Relaxed crystal structures

Tl2ReO2F4 (C2/m), relaxed in r2SCAN+rVV10:
{"group": "C2/m", "cell": {"a": 10.273, "b": 5.913, "c": 4.706, "beta": 92.17}, "sites": [["Tl", "4i", 0.3264, 0, 0.689], ["Re", "2a", 0, 0, 0], ["O", "4i", 0.145, 0, 0.2171], ["F", "8j", 0.0736, 0.2398, 0.7721]]}

TlRuF6 (R-3), relaxed in r2SCAN+rVV10:
{"group": "R-3", "cell": {"a": 7.414, "c": 7.425}, "sites": [["Ru", "3a", 0, 0, 0], ["Tl", "3b", 0, 0, 0.5], ["F", "18f", 0.0519, 0.2246, 0.1486]]}

Cs2TlFeF6 (Fm-3m), relaxed in r2SCAN+rVV10:
{"group": "Fm-3m", "cell": {"a": 9.142}, "sites": [["Cs", "8c", 0.25, 0.25, 0.25], ["Tl", "4b", 0.5, 0.5, 0.5], ["Fe", "4a", 0, 0, 0], ["F", "24e", 0.2121, 0, 0]]}

Cs2TlCuF6 (Fm-3m), relaxed in r2SCAN+rVV10:
{"group": "Fm-3m", "cell": {"a": 8.937}, "sites": [["Cs", "8c", 0.25, 0.25, 0.25], ["Tl", "4b", 0.5, 0.5, 0.5], ["Cu", "4a", 0, 0, 0], ["F", "24e", 0.2149, 0, 0]]}

Cs2TlCuF6 (Fm-3m), relaxed in HSE06+D3:
{"group": "Fm-3m", "cell": {"a": 9.032}, "sites": [["Cs", "8c", 0.25, 0.25, 0.25], ["Tl", "4b", 0.5, 0.5, 0.5], ["Cu", "4a", 0, 0, 0], ["F", "24e", 0.2103, 0, 0]]}

Cs2TlCuF6 (Cmmm), relaxed in r2SCAN+rVV10:
{"group": "Cmmm", "cell": {"a": 8.779, "b": 8.956, "c": 9.07}, "sites": [["Cs", "8m", 0.25, 0.25, 0.2563], ["Cu", "2a", 0, 0, 0], ["Tl", "2b", 0.5, 0, 0], ["Cu", "2c", 0.5, 0, 0.5], ["Tl", "2d", 0, 0, 0.5], ["F", "4g", 0.2394, 0, 0], ["F", "4i", 0, 0.2551, 0], ["F", "4k", 0, 0, 0.203], ["F", "4l", 0, 0.5, 0.2348], ["F", "4h", 0.2868, 0, 0.5], ["F", "4j", 0, 0.2886, 0.5]]}

Tl2AgFeF6 (Fm-3m), relaxed in r2SCAN+rVV10:
{"group": "Fm-3m", "cell": {"a": 8.588}, "sites": [["Tl", "8c", 0.25, 0.25, 0.25], ["Ag", "4b", 0.5, 0.5, 0.5], ["Fe", "4a", 0, 0, 0], ["F", "24e", 0.2249, 0, 0]]}

Tl2AgCoF6 (Fm-3m), relaxed in r2SCAN+rVV10:
{"group": "Fm-3m", "cell": {"a": 8.398}, "sites": [["Tl", "8c", 0.25, 0.25, 0.25], ["Ag", "4a", 0, 0, 0], ["Co", "4b", 0.5, 0.5, 0.5], ["F", "24e", 0.2797, 0, 0]]}

Rb2NaCoF6 (Fm-3m), relaxed in r2SCAN+rVV10:
{"group": "Fm-3m", "cell": {"a": 8.222}, "sites": [["Rb", "8c", 0.25, 0.25, 0.25], ["Na", "4a", 0, 0, 0], ["Co", "4b", 0.5, 0.5, 0.5], ["F", "24e", 0.275, 0, 0]]}

Tl2AgCuF6 (Fm-3m), relaxed in r2SCAN+rVV10:
{"group": "Fm-3m", "cell": {"a": 8.415}, "sites": [["Tl", "8c", 0.25, 0.25, 0.25], ["Ag", "4b", 0.5, 0.5, 0.5], ["Cu", "4a", 0, 0, 0], ["F", "24e", 0.2286, 0, 0]]}

TlCuF6 (R-3), relaxed in r2SCAN+rVV10:
{"group": "R-3", "cell": {"a": 4.96, "c": 14.039}, "sites": [["Cu", "3a", 0, 0, 0], ["Tl", "3b", 0, 0, 0.5], ["F", "18f", 0.3164, 0.3001, 0.0778]]}

Tl3FeF6 (P21/c), relaxed in r2SCAN+rVV10:
{"group": "P2_1/n", "cell": {"a": 5.852, "b": 6.784, "c": 8.965, "beta": 88.71}, "sites": [["Fe", "2a", 0, 0, 0], ["Tl", "2d", 0, 0, 0.5], ["Tl", "4e", 0.5102, 0.9653, 0.2429], ["F", "4e", 0.054, 0.0709, 0.2058], ["F", "4e", 0.717, 0.1513, 0.0052], ["F", "4e", 0.1748, 0.2266, 0.9331]]}

Tl2CuFeF6 (Fm-3m), relaxed in r2SCAN+rVV10:
{"group": "Fm-3m", "cell": {"a": 8.284}, "sites": [["Tl", "8c", 0.25, 0.25, 0.25], ["Cu", "4b", 0.5, 0.5, 0.5], ["Fe", "4a", 0, 0, 0], ["F", "24e", 0.2379, 0, 0]]}

Tl2AgCuF6 (Fm-3m), relaxed in HSE06+D3:
{"group": "Fm-3m", "cell": {"a": 8.57}, "sites": [["Tl", "8c", 0.25, 0.25, 0.25], ["Ag", "4b", 0.5, 0.5, 0.5], ["Cu", "4a", 0, 0, 0], ["F", "24e", 0.2213, 0, 0]]}
